Relaxed structures from a DFT study of an O vacancy near the interface of amorphous HfO2 on amorphous SiO2

They can include metastable forms and reference structures, such as a clean host or a free molecule. Learned potentials proposed many of the starting structures, and made any amorphous part.

A reaction's end (H2Hf40O149Si35), relaxed in r2SCAN:
226
Lattice="11 0 0 0 11 0 0 0 24.3671" pbc="T T T"
O 7.026 3.722 0.065
Hf 8.041 7.371 0.139
Si 7.979 2.4 0.174
Hf 3.316 10.78 0.214
O 0.793 8.754 0.545
O 1.208 3.283 0.557
O 7.011 1.284 0.917
Hf 4.337 7.62 0.904
O 9.299 2.829 1.061
Hf 10.604 4.637 1.137
O 6.252 8.015 1.227
O 1.65 0.281 1.264
O 9.045 8.741 1.379
Hf 10.822 10.423 1.364
O 8.726 5.855 1.483
Hf 7.262 10.105 1.469
O 3.995 0.908 1.856
O 3.421 9.284 1.886
O 9.012 0.169 1.958
Hf 2.24 2.122 2.057
O 0.668 5.89 2.267
O 4.175 3.395 2.521
O 3.464 6.724 2.485
Hf 5.661 1.972 2.693
O 0.177 1.445 2.871
O 5.837 10.806 2.923
O 7.38 3.036 2.964
O 0.209 9.156 2.979
Hf 9.248 1.908 3.078
O 9.828 4.144 3.211
Hf 7.911 4.992 3.205
Hf 1.652 7.666 3.204
O 7.548 9.146 3.282
O 1.555 3.492 3.407
Hf 9.344 8.291 3.375
Hf 3.732 10.476 3.494
Hf 4.006 5.096 3.687
O 5.984 5.508 3.652
O 2.56 1.034 3.907
O 8.175 0.615 4.327
Hf 0.405 5.014 4.311
O 8.364 6.682 4.312
O 10.941 7.132 4.381
O 2.726 8.797 4.485
O 5.357 1.707 4.627
O 2.202 6.005 4.595
Hf 6.687 10.098 4.838
Hf 1.143 2.007 4.979
O 10.02 2.333 5.145
O 4.698 10.175 5.207
O 3.876 3.901 5.341
O 9.287 9.115 5.271
O 7.665 4.434 5.436
O 6.168 8.172 5.442
O 0.309 0.171 5.583
O 4.475 6.307 5.579
Hf 6.543 6.223 5.697
O 1.265 3.896 5.826
Hf 9.222 0.365 6.025
O 10.192 5.324 5.985
Hf 4.126 8.374 6.136
Hf 9.847 7.329 6.173
Hf 4.458 2.207 6.337
Hf 9.12 3.635 6.548
O 2.434 1.649 6.606
Hf 2.742 5.17 6.608
O 7.327 10.659 6.674
O 8.096 6.789 7.042
O 8.393 1.849 7.113
Hf 0.884 10.085 7.11
O 0.445 8.056 7.164
O 2.815 9.706 7.336
O 4.901 0.564 7.53
O 3.165 7.02 7.495
O 5.92 2.886 7.594
O 9.878 10.342 7.677
O 5.102 8.745 7.874
O 3.405 3.688 7.957
O 1.198 5.549 8.021
O 5.819 5.733 8.014
O 0.042 3.027 8.06
Hf 6.793 0.983 8.204
O 8.858 4.27 8.444
Hf 1.854 2.233 8.521
O 0.97 0.413 8.609
Hf 7.758 5.987 8.892
Hf 1.668 7.433 8.863
Hf 4.076 10.327 8.953
Hf 5.107 3.981 9.255
Hf 10.848 4.636 9.285
Hf 4.899 7.339 9.292
O 3.345 1.235 9.533
O 9.675 6.428 9.537
O 8.472 1.184 9.602
O 6.165 10.436 9.557
Hf 10.148 10.905 9.62
O 6.928 7.598 9.656
O 3.223 8.492 9.683
O 0.43 8.915 9.681
O 3.823 5.755 9.931
O 5.979 2.185 10.054
O 6.88 4.613 10.18
O 1.397 3.544 10.307
O 9.057 9.406 10.374
O 1.089 6.258 10.497
Hf 7.974 2.887 10.607
O 9.823 3.717 10.936
Hf 10.26 7.791 10.909
Hf 7.129 9.275 10.918
O 10.935 0.96 11.047
O 4.008 3.612 11.025
O 5.226 8.232 11.293
O 4.035 10.524 11.281
Hf 4.214 1.628 11.408
Hf 2.594 5.058 11.45
Hf 0.274 2.633 11.927
O 8.41 7.616 12
Si 4.305 9.227 12.223
O 7.403 10.703 12.24
O 2.394 1.876 12.34
O 7.899 2.276 12.43
O 0.186 7.673 12.604
O 5.476 1.45 12.889
O 1.031 4.354 13.014
O 3.44 5.896 13.023
O 2.978 8.669 12.969
Si 7.031 1.044 13.066
H 9.727 10.253 13.24
O 5.348 9.581 13.437
H 10.255 10.719 13.477
Si 8.126 7.424 13.601
Si 1.88 1.403 13.835
O 0.342 1.859 13.777
O 7.83 5.866 14.016
O 2.033 10.832 13.977
Si 10.977 7.588 14.19
O 9.662 4.087 14.284
Si 6.259 8.54 14.311
Si 2.347 9.312 14.33
Si 4.259 5.993 14.404
Si 0.237 4.558 14.462
O 5.301 7.237 14.491
O 9.415 7.923 14.48
O 7.414 0.865 14.625
O 4.997 4.554 14.592
O 0.335 6.135 14.758
O 2.813 2.165 14.89
O 0.998 8.63 14.866
Si 8.409 4.781 15.076
O 3.42 9.262 15.537
O 6.922 9.42 15.529
O 7.21 3.837 15.67
O 0.729 3.864 15.833
O 3.404 6.221 15.786
Si 5.601 3.892 15.948
Si 7.627 10.867 15.858
O 4.963 2.43 16.283
O 9.196 10.912 16.299
Si 3.409 1.983 16.379
O 9.084 5.49 16.366
O 3.077 0.488 16.864
O 0.316 1.43 16.879
Si 3.372 9.92 17.009
Si 0.917 2.939 17.136
O 6.869 0.366 17.195
O 5.092 4.817 17.205
Si 4.181 6.175 17.217
O 2.522 2.902 17.382
Si 10.011 0.665 17.485
O 5.269 7.355 17.465
O 4.776 9.867 17.72
Si 8.916 5.746 17.941
O 2.376 9.051 17.937
O 7.593 6.569 18.2
O 9.167 1.828 18.267
Si 6.156 10.399 18.256
O 3.084 6.45 18.382
O 0.187 3.485 18.485
O 10.176 6.584 18.492
Si 6.414 7.535 18.599
O 6.991 9.049 18.593
O 10.375 10.582 18.635
O 8.728 4.362 18.742
Si 2.59 7.871 19.036
Si 9.706 3.134 19.067
O 5.91 0.24 19.595
O 1.196 7.628 19.747
Si 10.655 7.244 19.879
O 5.886 7.111 20.077
Si 9.869 10.208 20.13
O 3.634 8.393 20.179
O 9.844 8.6 20.255
O 8.392 10.778 20.452
Si 6.999 0.539 20.729
O 9.678 2.913 20.686
O 7.203 2.128 20.79
O 10.475 6.17 21.088
Si 4.709 7.581 21.084
O 10.885 10.902 21.189
Si 8.354 2.892 21.625
O 3.916 6.321 21.717
O 7.803 4.361 21.998
O 6.345 0.043 22.112
O 5.399 8.549 22.215
Si 0.425 0.356 22.631
O 0.992 1.893 22.581
Si 10.664 6.59 22.646
O 1.03 7.524 22.613
O 5.191 4.254 22.654
O 2.586 4.14 22.771
Si 3.867 5.171 22.873
O 1.731 10.307 22.945
O 8.534 2.079 23.036
Si 6.133 9.749 23.02
Si 6.678 4.661 23.137
O 9.419 7.454 23.137
Si 1.972 2.824 23.498
Si 1.59 8.7 23.535
O 6.757 6.195 23.55
O 10.781 5.344 23.686
O 3.186 8.636 23.845
O 7.507 9.345 23.78
O 10.446 0.072 23.854
O 3.104 1.814 24.083
O 3.923 5.937 24.289
O 5.271 10.242 24.326

A reaction's end (H2Hf40O149Si35), relaxed in r2SCAN:
226
Lattice="11 0 0 0 11 0 0 0 24.3671" pbc="T T T"
O 7.028 3.721 0.067
Hf 8.048 7.369 0.14
Si 7.981 2.398 0.175
Hf 3.325 10.779 0.208
O 1.219 3.281 0.554
O 0.804 8.758 0.55
O 7.013 1.282 0.916
Hf 4.346 7.62 0.9
O 9.303 2.826 1.059
Hf 10.61 4.63 1.133
O 6.261 8.012 1.228
O 1.664 0.28 1.258
O 9.05 8.74 1.377
Hf 10.832 10.432 1.371
O 8.733 5.85 1.477
Hf 7.266 10.1 1.467
O 4.005 0.904 1.851
O 3.425 9.279 1.884
O 9.012 0.166 1.956
Hf 2.251 2.121 2.05
O 0.675 5.885 2.26
O 4.179 3.391 2.516
O 3.471 6.721 2.479
Hf 5.667 1.968 2.688
O 0.177 1.427 2.857
O 5.841 10.8 2.92
O 7.384 3.034 2.962
O 0.216 9.157 2.979
Hf 9.25 1.903 3.074
O 9.832 4.139 3.207
Hf 7.916 4.991 3.2
Hf 1.658 7.666 3.194
O 7.553 9.142 3.28
O 1.552 3.482 3.399
Hf 9.35 8.29 3.369
Hf 3.739 10.472 3.49
O 5.989 5.506 3.647
Hf 4.013 5.095 3.682
O 2.566 1.03 3.9
O 8.177 0.611 4.325
Hf 0.412 5.01 4.301
O 8.373 6.679 4.302
O 10.95 7.13 4.37
O 2.731 8.791 4.481
O 5.363 1.698 4.622
O 2.208 5.998 4.587
Hf 6.69 10.093 4.834
Hf 1.148 1.999 4.973
O 10.027 2.321 5.133
O 4.7 10.171 5.205
O 3.883 3.894 5.335
O 9.296 9.113 5.265
O 7.668 4.432 5.429
O 6.169 8.167 5.437
O 0.317 0.165 5.579
O 4.474 6.304 5.569
Hf 6.542 6.219 5.695
O 1.271 3.889 5.818
Hf 9.229 0.356 6.02
O 10.199 5.32 5.97
Hf 4.129 8.369 6.132
Hf 9.859 7.326 6.161
Hf 4.461 2.195 6.329
Hf 9.127 3.627 6.528
O 2.438 1.636 6.6
Hf 2.747 5.162 6.601
O 7.333 10.648 6.672
O 8.104 6.799 7.026
O 8.397 1.844 7.105
Hf 0.891 10.081 7.107
O 0.454 8.05 7.158
O 2.822 9.698 7.335
O 4.906 0.553 7.528
O 3.17 7.01 7.493
O 5.923 2.872 7.584
O 9.886 10.334 7.67
O 3.409 3.677 7.947
O 5.109 8.737 7.872
O 1.204 5.539 8.02
O 5.824 5.736 7.984
O 0.053 3.01 8.052
Hf 6.798 0.969 8.196
O 8.889 4.281 8.409
Hf 1.862 2.223 8.515
O 0.975 0.402 8.615
Hf 7.771 5.982 8.863
Hf 1.671 7.423 8.86
Hf 4.082 10.313 8.953
Hf 5.113 3.963 9.242
Hf 10.85 4.621 9.277
Hf 4.904 7.324 9.285
O 3.352 1.222 9.53
O 9.679 6.412 9.541
O 8.478 1.167 9.594
O 6.171 10.425 9.565
Hf 10.155 10.884 9.619
O 6.93 7.57 9.666
O 3.227 8.478 9.68
O 0.43 8.904 9.675
O 3.833 5.74 9.931
O 5.981 2.17 10.05
O 6.903 4.582 10.105
O 1.396 3.524 10.305
O 9.053 9.381 10.352
O 1.094 6.249 10.502
Hf 7.975 2.854 10.607
O 9.82 3.691 10.918
Hf 10.261 7.783 10.908
Hf 7.132 9.253 10.921
O 4.003 3.593 11.007
O 10.92 0.916 11.073
O 5.225 8.221 11.295
O 4.027 10.51 11.28
Hf 4.212 1.613 11.404
Hf 2.592 5.041 11.445
Hf 0.268 2.606 11.924
O 8.415 7.607 12.015
Si 4.304 9.216 12.223
O 2.394 1.871 12.345
H 6.392 4.774 12.298
O 7.441 10.657 12.265
O 7.946 2.22 12.422
O 0.197 7.745 12.6
H 6.044 4.296 12.744
O 5.506 1.434 12.861
O 0.999 4.349 12.996
O 3.418 5.877 13.034
O 2.986 8.655 12.982
Si 7.054 1.01 13.064
O 5.343 9.582 13.438
Si 8.14 7.47 13.624
Si 1.873 1.395 13.84
O 0.338 1.854 13.778
O 2.026 10.822 13.97
O 7.869 5.928 14.098
Si 10.976 7.624 14.183
O 9.629 4.072 14.291
Si 6.245 8.541 14.321
Si 2.36 9.311 14.341
Si 0.203 4.56 14.44
Si 4.226 6 14.421
O 5.294 7.226 14.481
O 9.428 8.023 14.473
O 7.404 0.856 14.632
O 4.924 4.547 14.653
O 0.27 6.143 14.711
O 2.813 2.15 14.895
O 1.026 8.613 14.892
Si 8.408 4.788 15.113
O 3.435 9.288 15.546
O 6.894 9.419 15.55
O 7.177 3.873 15.69
O 0.723 3.885 15.811
O 3.378 6.26 15.801
Si 7.612 10.863 15.87
Si 5.571 3.906 15.996
O 4.944 2.439 16.329
O 9.183 10.912 16.307
Si 3.387 1.99 16.396
O 9.123 5.439 16.409
O 3.047 0.501 16.891
O 0.289 1.455 16.871
Si 3.363 9.936 17.023
Si 0.889 2.965 17.121
O 6.862 0.375 17.206
O 5.061 4.838 17.244
Si 4.153 6.197 17.235
O 2.492 2.922 17.379
Si 9.992 0.684 17.485
O 5.239 7.381 17.473
O 4.763 9.893 17.742
O 2.368 9.059 17.942
Si 8.906 5.752 17.967
O 7.572 6.583 18.147
O 9.143 1.852 18.259
Si 6.147 10.414 18.271
O 3.057 6.461 18.401
O 0.154 3.519 18.465
O 10.155 6.609 18.511
Si 6.403 7.545 18.59
O 6.98 9.06 18.602
O 10.363 10.61 18.643
O 8.701 4.388 18.8
Si 2.578 7.888 19.05
Si 9.687 3.15 19.072
O 5.904 0.256 19.609
O 1.181 7.663 19.763
Si 10.644 7.266 19.893
O 5.889 7.11 20.07
Si 9.861 10.228 20.137
O 3.635 8.4 20.186
O 9.828 8.62 20.267
O 8.387 10.799 20.462
Si 6.992 0.556 20.742
O 9.681 2.904 20.688
O 7.195 2.144 20.802
O 10.475 6.181 21.093
Si 4.715 7.583 21.081
O 10.885 10.912 21.194
Si 8.359 2.895 21.631
O 3.923 6.322 21.713
O 7.82 4.368 22.009
O 6.341 0.051 22.124
O 5.409 8.549 22.209
Si 0.431 0.36 22.634
O 1.001 1.895 22.579
O 5.201 4.256 22.648
O 1.04 7.519 22.621
Si 10.672 6.589 22.652
O 2.596 4.14 22.767
Si 3.876 5.172 22.868
O 1.735 10.307 22.943
O 8.538 2.077 23.037
Si 6.14 9.748 23.021
Si 6.685 4.663 23.139
O 9.431 7.457 23.145
Si 1.983 2.824 23.494
Si 1.597 8.701 23.538
O 6.76 6.197 23.552
O 10.787 5.337 23.683
O 3.195 8.637 23.841
O 7.515 9.343 23.776
O 10.455 0.079 23.86
O 3.116 1.813 24.077
O 3.932 5.937 24.284
O 5.28 10.231 24.332

A reaction's end (H2Hf40O149Si35), relaxed in r2SCAN:
226
Lattice="11 0 0 0 11 0 0 0 24.3671" pbc="T T T"
O 7.026 3.722 0.066
Hf 8.04 7.371 0.14
Si 7.978 2.401 0.176
Hf 3.314 10.78 0.216
O 0.792 8.754 0.545
O 1.207 3.284 0.559
O 7.011 1.284 0.919
Hf 4.337 7.62 0.905
O 9.298 2.83 1.062
Hf 10.604 4.638 1.139
O 6.252 8.015 1.228
O 1.649 0.281 1.266
O 9.044 8.742 1.38
Hf 10.821 10.422 1.364
O 8.725 5.856 1.484
Hf 7.262 10.105 1.471
O 3.994 0.908 1.858
O 3.42 9.284 1.888
O 9.012 0.17 1.959
Hf 2.239 2.123 2.058
O 0.667 5.891 2.268
O 4.175 3.396 2.522
O 3.464 6.724 2.487
Hf 5.661 1.972 2.695
O 0.177 1.449 2.874
O 5.837 10.806 2.924
O 7.38 3.037 2.966
O 0.209 9.156 2.98
Hf 9.248 1.909 3.079
O 9.828 4.146 3.212
Hf 7.91 4.993 3.206
Hf 1.652 7.667 3.206
O 7.548 9.147 3.283
O 1.556 3.495 3.408
Hf 9.344 8.292 3.376
Hf 3.732 10.477 3.496
Hf 4.005 5.096 3.688
O 5.983 5.509 3.653
O 2.56 1.035 3.909
O 8.175 0.616 4.329
Hf 0.404 5.015 4.313
O 8.364 6.683 4.313
O 10.941 7.133 4.383
O 2.726 8.798 4.487
O 5.357 1.707 4.628
O 2.201 6.006 4.597
Hf 6.687 10.099 4.84
Hf 1.142 2.008 4.979
O 10.019 2.335 5.147
O 4.697 10.176 5.209
O 3.876 3.902 5.342
O 9.287 9.116 5.272
O 7.664 4.434 5.437
O 6.168 8.173 5.443
O 0.309 0.173 5.583
O 4.475 6.308 5.581
Hf 6.542 6.224 5.698
O 1.265 3.897 5.827
Hf 9.222 0.366 6.026
O 10.192 5.325 5.987
Hf 4.126 8.375 6.137
Hf 9.847 7.331 6.175
Hf 4.458 2.207 6.338
Hf 9.119 3.636 6.548
O 2.434 1.65 6.607
Hf 2.741 5.171 6.61
O 7.327 10.661 6.676
O 8.096 6.789 7.043
O 8.392 1.851 7.114
Hf 0.884 10.087 7.11
O 0.444 8.057 7.165
O 2.816 9.707 7.338
O 4.902 0.565 7.531
O 3.165 7.021 7.497
O 5.919 2.887 7.595
O 9.879 10.344 7.678
O 5.102 8.746 7.875
O 3.405 3.689 7.959
O 1.198 5.55 8.022
O 5.819 5.734 8.016
O 0.043 3.028 8.062
Hf 6.793 0.985 8.206
O 8.859 4.271 8.446
Hf 1.855 2.233 8.522
O 0.971 0.413 8.61
Hf 7.758 5.988 8.894
Hf 1.668 7.435 8.864
Hf 4.076 10.328 8.954
Hf 5.107 3.982 9.257
Hf 10.848 4.637 9.286
Hf 4.899 7.34 9.294
O 3.346 1.236 9.534
O 9.676 6.429 9.537
O 8.473 1.184 9.603
O 6.165 10.438 9.559
Hf 10.149 10.906 9.622
O 6.928 7.599 9.657
O 3.223 8.493 9.684
O 0.43 8.917 9.683
O 3.823 5.756 9.933
O 5.98 2.186 10.055
O 6.88 4.614 10.181
O 1.398 3.546 10.309
O 9.057 9.407 10.375
O 1.09 6.259 10.498
Hf 7.975 2.887 10.608
O 9.823 3.718 10.938
Hf 10.26 7.791 10.911
Hf 7.13 9.276 10.918
O 10.936 0.962 11.047
O 4.009 3.613 11.027
O 5.226 8.233 11.294
O 4.034 10.525 11.283
Hf 4.215 1.629 11.409
Hf 2.595 5.06 11.452
Hf 0.275 2.634 11.929
O 8.409 7.616 12
Si 4.305 9.228 12.224
O 7.402 10.703 12.242
O 2.395 1.879 12.342
O 7.901 2.276 12.431
O 0.185 7.67 12.605
O 5.477 1.451 12.891
O 1.031 4.355 13.017
O 3.44 5.896 13.025
O 2.977 8.668 12.969
Si 7.032 1.044 13.068
H 9.734 10.246 13.267
O 5.346 9.582 13.44
H 10.255 10.735 13.469
Si 8.125 7.424 13.601
Si 1.881 1.404 13.836
O 0.343 1.857 13.777
O 7.83 5.865 14.015
O 2.038 10.833 13.976
Si 10.977 7.588 14.192
O 9.663 4.088 14.288
Si 6.259 8.541 14.313
Si 2.347 9.312 14.33
Si 4.259 5.993 14.407
Si 0.238 4.56 14.466
O 5.302 7.237 14.493
O 9.414 7.923 14.48
O 7.415 0.866 14.627
O 4.998 4.554 14.594
O 0.336 6.136 14.762
O 2.813 2.166 14.892
O 0.996 8.633 14.865
Si 8.409 4.782 15.078
O 3.418 9.26 15.537
O 6.923 9.421 15.53
O 7.211 3.837 15.672
O 0.729 3.864 15.836
O 3.405 6.221 15.789
Si 5.601 3.892 15.95
Si 7.628 10.867 15.859
O 4.965 2.429 16.284
O 9.198 10.911 16.299
Si 3.41 1.982 16.381
O 9.08 5.496 16.366
O 3.078 0.487 16.865
O 0.318 1.429 16.881
Si 3.373 9.919 17.009
Si 0.919 2.938 17.139
O 6.872 0.366 17.197
O 5.093 4.816 17.207
Si 4.183 6.175 17.22
O 2.523 2.901 17.384
Si 10.013 0.664 17.485
O 5.273 7.353 17.467
O 4.78 9.866 17.715
Si 8.917 5.747 17.943
O 2.378 9.052 17.94
O 7.596 6.569 18.211
O 9.168 1.826 18.267
Si 6.157 10.398 18.257
O 3.086 6.451 18.386
O 0.19 3.483 18.489
O 10.179 6.582 18.492
Si 6.415 7.534 18.603
O 6.992 9.049 18.596
O 10.376 10.58 18.636
O 8.73 4.359 18.74
Si 2.591 7.872 19.038
Si 9.707 3.133 19.069
O 5.909 0.239 19.596
O 1.196 7.628 19.749
Si 10.656 7.243 19.88
O 5.886 7.112 20.081
Si 9.868 10.207 20.131
O 3.634 8.395 20.183
O 9.844 8.599 20.255
O 8.392 10.777 20.452
Si 6.998 0.538 20.73
O 9.677 2.913 20.687
O 7.202 2.127 20.791
O 10.475 6.17 21.09
Si 4.708 7.582 21.088
O 10.885 10.902 21.19
Si 8.352 2.891 21.626
O 3.914 6.321 21.719
O 7.801 4.361 21.998
O 6.343 0.041 22.112
O 5.398 8.547 22.219
Si 0.424 0.357 22.631
O 0.991 1.893 22.582
Si 10.663 6.59 22.647
O 1.029 7.525 22.614
O 5.19 4.255 22.655
O 2.585 4.141 22.773
Si 3.866 5.172 22.875
O 1.73 10.308 22.946
O 8.533 2.079 23.037
Si 6.132 9.75 23.023
Si 6.677 4.661 23.138
O 9.418 7.455 23.137
Si 1.97 2.824 23.5
Si 1.589 8.701 23.536
O 6.757 6.195 23.551
O 10.78 5.345 23.688
O 3.185 8.637 23.847
O 7.506 9.346 23.781
O 10.445 0.073 23.854
O 3.102 1.814 24.086
O 3.923 5.938 24.291
O 5.271 10.243 24.328

A reaction's end (H2Hf40O149Si35), relaxed in r2SCAN:
226
Lattice="11 0 0 0 11 0 0 0 24.3671" pbc="T T T"
O 7.028 3.723 0.067
Hf 8.041 7.372 0.14
Si 7.979 2.401 0.176
Hf 3.315 10.779 0.217
O 0.794 8.753 0.545
O 1.208 3.284 0.559
O 7.012 1.284 0.918
Hf 4.338 7.62 0.906
O 9.3 2.83 1.063
Hf 10.605 4.638 1.138
O 6.253 8.015 1.228
O 1.649 0.281 1.266
O 9.046 8.742 1.379
Hf 10.822 10.421 1.363
O 8.726 5.857 1.485
Hf 7.263 10.105 1.47
O 3.995 0.907 1.858
O 3.42 9.284 1.888
O 9.013 0.17 1.959
Hf 2.24 2.123 2.058
O 0.668 5.891 2.268
O 4.176 3.395 2.522
O 3.465 6.724 2.487
Hf 5.662 1.972 2.695
O 0.178 1.448 2.875
O 5.838 10.806 2.924
O 7.381 3.037 2.966
O 0.209 9.155 2.98
Hf 9.249 1.909 3.079
O 9.829 4.145 3.213
Hf 7.911 4.992 3.207
Hf 1.653 7.667 3.205
O 7.549 9.146 3.282
O 1.557 3.494 3.408
Hf 9.345 8.29 3.375
Hf 3.733 10.476 3.496
Hf 4.006 5.096 3.688
O 5.984 5.508 3.654
O 2.561 1.034 3.909
O 8.176 0.615 4.328
Hf 0.405 5.015 4.312
O 8.365 6.682 4.314
O 10.942 7.132 4.382
O 2.727 8.797 4.487
O 5.357 1.707 4.628
O 2.202 6.005 4.597
Hf 6.688 10.097 4.839
Hf 1.143 2.007 4.979
O 10.02 2.334 5.147
O 4.699 10.175 5.209
O 3.877 3.902 5.343
O 9.286 9.115 5.271
O 7.665 4.434 5.438
O 6.169 8.172 5.443
O 0.309 0.172 5.583
O 4.476 6.307 5.581
Hf 6.543 6.223 5.699
O 1.265 3.897 5.827
Hf 9.223 0.365 6.026
O 10.193 5.324 5.987
Hf 4.127 8.374 6.137
Hf 9.846 7.33 6.174
Hf 4.458 2.207 6.338
Hf 9.121 3.635 6.549
O 2.435 1.649 6.607
Hf 2.741 5.171 6.61
O 7.327 10.66 6.676
O 8.097 6.789 7.044
O 8.393 1.85 7.114
Hf 0.884 10.085 7.11
O 0.445 8.055 7.165
O 2.816 9.707 7.338
O 4.902 0.564 7.532
O 3.164 7.02 7.497
O 5.919 2.886 7.595
O 9.878 10.341 7.677
O 5.102 8.745 7.875
O 3.405 3.688 7.959
O 1.198 5.549 8.024
O 5.819 5.733 8.016
O 0.042 3.027 8.061
Hf 6.793 0.983 8.206
O 8.858 4.27 8.446
Hf 1.854 2.233 8.522
O 0.969 0.413 8.608
Hf 7.758 5.987 8.894
Hf 1.668 7.433 8.864
Hf 4.076 10.327 8.954
Hf 5.106 3.981 9.257
Hf 10.848 4.636 9.287
Hf 4.899 7.339 9.294
O 3.345 1.235 9.534
O 9.675 6.427 9.54
O 8.473 1.184 9.603
O 6.166 10.436 9.559
Hf 10.148 10.905 9.62
O 6.929 7.598 9.658
O 3.223 8.492 9.684
O 0.429 8.916 9.681
O 3.822 5.755 9.932
O 5.979 2.185 10.055
O 6.88 4.613 10.182
O 1.397 3.544 10.309
O 9.057 9.407 10.377
O 1.089 6.258 10.5
Hf 7.974 2.887 10.608
O 9.823 3.716 10.938
Hf 10.261 7.792 10.912
Hf 7.129 9.275 10.92
O 10.936 0.959 11.047
O 4.007 3.612 11.027
O 5.225 8.232 11.295
O 4.035 10.524 11.283
Hf 4.213 1.628 11.409
Hf 2.594 5.058 11.452
Hf 0.274 2.63 11.928
O 8.41 7.617 12.002
Si 4.306 9.227 12.225
O 7.404 10.705 12.241
O 2.394 1.874 12.342
O 7.899 2.277 12.432
O 0.186 7.678 12.605
O 5.476 1.45 12.891
O 1.032 4.354 13.013
O 3.44 5.897 13.024
O 2.978 8.67 12.971
Si 7.03 1.045 13.068
H 9.711 10.3 13.197
O 5.349 9.582 13.438
H 10.245 10.693 13.533
Si 8.127 7.425 13.603
Si 1.88 1.404 13.838
O 0.344 1.863 13.78
O 7.831 5.867 14.018
O 2.029 10.832 13.981
Si 10.978 7.588 14.192
O 9.663 4.088 14.285
Si 6.26 8.541 14.313
Si 2.348 9.312 14.333
Si 4.259 5.994 14.406
Si 0.238 4.558 14.462
O 5.302 7.237 14.493
O 9.416 7.922 14.484
O 7.414 0.866 14.627
O 4.998 4.554 14.594
O 0.336 6.134 14.756
O 2.815 2.164 14.891
O 0.999 8.629 14.869
Si 8.41 4.781 15.078
O 3.422 9.264 15.538
O 6.922 9.421 15.531
O 7.211 3.838 15.672
O 0.73 3.865 15.833
O 3.404 6.222 15.787
Si 7.628 10.868 15.859
Si 5.602 3.893 15.95
O 4.964 2.431 16.286
O 9.197 10.913 16.299
Si 3.41 1.983 16.381
O 9.086 5.49 16.367
O 3.077 0.489 16.867
O 0.317 1.431 16.88
Si 3.373 9.921 17.011
Si 0.917 2.94 17.137
O 6.871 0.367 17.197
O 5.093 4.819 17.206
Si 4.181 6.176 17.219
O 2.522 2.904 17.383
Si 10.012 0.666 17.486
O 5.267 7.357 17.468
O 4.777 9.869 17.722
Si 8.916 5.747 17.942
O 2.378 9.051 17.938
O 7.591 6.568 18.198
O 9.168 1.829 18.267
Si 6.158 10.4 18.258
O 3.083 6.449 18.384
O 0.188 3.487 18.486
O 10.175 6.586 18.493
Si 6.414 7.535 18.601
O 6.992 9.049 18.595
O 10.375 10.582 18.636
O 8.729 4.363 18.744
Si 2.591 7.871 19.037
Si 9.707 3.135 19.069
O 5.912 0.241 19.597
O 1.196 7.629 19.748
Si 10.655 7.245 19.88
O 5.888 7.111 20.079
Si 9.87 10.209 20.132
O 3.635 8.392 20.18
O 9.844 8.601 20.257
O 8.394 10.779 20.455
Si 7 0.54 20.731
O 9.679 2.914 20.688
O 7.204 2.129 20.792
O 10.475 6.171 21.089
Si 4.71 7.581 21.086
O 10.888 10.903 21.189
Si 8.355 2.893 21.627
O 3.917 6.321 21.719
O 7.804 4.362 21.999
O 6.345 0.044 22.114
O 5.4 8.55 22.216
Si 0.426 0.357 22.632
O 0.993 1.893 22.582
Si 10.664 6.59 22.647
O 1.031 7.524 22.614
O 5.192 4.254 22.656
O 2.587 4.14 22.773
Si 3.868 5.171 22.875
O 1.732 10.308 22.946
O 8.535 2.08 23.037
Si 6.133 9.75 23.022
Si 6.679 4.662 23.138
O 9.419 7.456 23.138
Si 1.972 2.824 23.5
Si 1.591 8.7 23.536
O 6.758 6.196 23.551
O 10.78 5.345 23.688
O 3.187 8.636 23.847
O 7.507 9.346 23.781
O 10.447 0.072 23.854
O 3.104 1.814 24.087
O 3.925 5.937 24.291
O 5.271 10.242 24.328
